Relaxed structures: Fm-3m Pt(110) on I4/mmm SnF4(001)

3 cells of Pt(110) on 2 of SnF4(001), with [001] along [100]; the film is strained by +3.3% and −2.6% in the plane and −0.4% along its normal. The learned potential PET-MAD placed the film on the substrate, for up to three pairs of terminations. DFT then relaxed up to 6 Å on each side of the interface, with the rest of the substrate held and the rest of the film rigid, and the same atoms of each slab alone.

The interface (F40Pt27Sn10), relaxed in r2SCAN+rVV10:
77
Lattice="4.0647 0 0 0 8.1294 0 0 0 46.08" pbc="T T F"
F 4.053 0 6.914
F 4.053 4.065 6.914
F 4.063 2.03 8.777
F 2.028 4.061 8.777
Sn 4.061 4.061 8.792
F 4.063 6.095 8.777
F 2.028 8.126 8.777
Sn 4.061 8.126 8.792
F 4.061 0.003 10.682
F 4.061 4.067 10.682
F 2.03 2.034 10.815
F 2.03 6.099 10.815
F 2.032 0 12.706
F 0 2.032 12.706
Sn 2.032 2.032 12.706
F 2.032 4.065 12.706
F 0 6.097 12.706
Sn 2.032 6.097 12.706
F 0 0 14.609
F 2.032 2.032 14.606
F 0 4.065 14.609
F 2.032 6.097 14.606
Sn 0 0 16.509
F 2.032 0 16.509
F 0 2.032 16.509
Sn 0 4.065 16.509
F 2.032 4.065 16.509
F 0 6.097 16.509
F 0 0 18.409
F 2.032 2.032 18.412
F 0 4.065 18.409
F 2.032 6.097 18.412
F 2.032 0 20.312
F 0 2.032 20.312
Sn 2.032 2.032 20.312
F 2.032 4.065 20.312
F 0 6.097 20.312
Sn 2.032 6.097 20.312
F 2.033 2.034 22.21
F 0.002 4.123 22.221
F 2.033 6.099 22.213
F 0.001 8.077 22.223
Sn 0.002 0.007 24.122
F 0.002 2.039 24.105
Sn 0.002 4.071 24.121
F 2.035 4.097 24.238
F 2.034 8.107 24.237
F 0.002 6.104 24.358
F 0.002 0.176 26.05
F 0.002 3.905 26.051
Pt 4.019 0.707 28.383
Pt 4.019 3.442 28.382
Pt 4.019 6.139 28.421
Pt 1.986 2.076 29.507
Pt 1.986 4.789 29.534
Pt 1.986 7.492 29.534
Pt 4.017 0.731 30.996
Pt 4.017 3.433 30.994
Pt 4.017 6.146 31.053
Pt 1.983 2.085 32.353
Pt 1.983 4.789 32.365
Pt 1.983 7.509 32.365
Pt 4.015 0.73 33.727
Pt 4.015 3.44 33.727
Pt 4.015 6.15 33.727
Pt 1.983 2.082 35.082
Pt 1.983 4.792 35.082
Pt 1.983 7.502 35.082
Pt 4.017 0.724 36.444
Pt 4.017 3.434 36.444
Pt 4.017 6.144 36.444
Pt 1.99 2.074 37.958
Pt 1.99 4.784 37.958
Pt 1.99 7.494 37.958
Pt 4.023 0.717 39.093
Pt 4.023 3.426 39.093
Pt 4.023 6.136 39.093

The strained slab of Fm-3m Pt(110) alone (Pt27), relaxed in r2SCAN+rVV10:
27
Lattice="4.0647 0 0 0 8.1294 0 0 0 24" pbc="T T F"
Pt 4.01 0.659 6.663
Pt 4.01 3.369 6.664
Pt 4.01 6.078 6.663
Pt 1.978 2.019 7.781
Pt 1.978 4.729 7.783
Pt 1.978 7.439 7.784
Pt 4.011 0.693 9.311
Pt 4.011 3.403 9.311
Pt 4.011 6.113 9.311
Pt 1.978 2.078 10.639
Pt 1.978 4.787 10.639
Pt 1.978 7.497 10.639
Pt 4.01 0.737 12.012
Pt 4.01 3.446 12.012
Pt 4.01 6.156 12.012
Pt 1.978 2.089 13.367
Pt 1.978 4.799 13.367
Pt 1.978 7.508 13.367
Pt 4.012 0.731 14.729
Pt 4.012 3.441 14.729
Pt 4.012 6.151 14.729
Pt 1.985 2.081 16.244
Pt 1.985 4.791 16.244
Pt 1.985 7.5 16.244
Pt 4.018 0.723 17.378
Pt 4.018 3.433 17.378
Pt 4.018 6.143 17.378
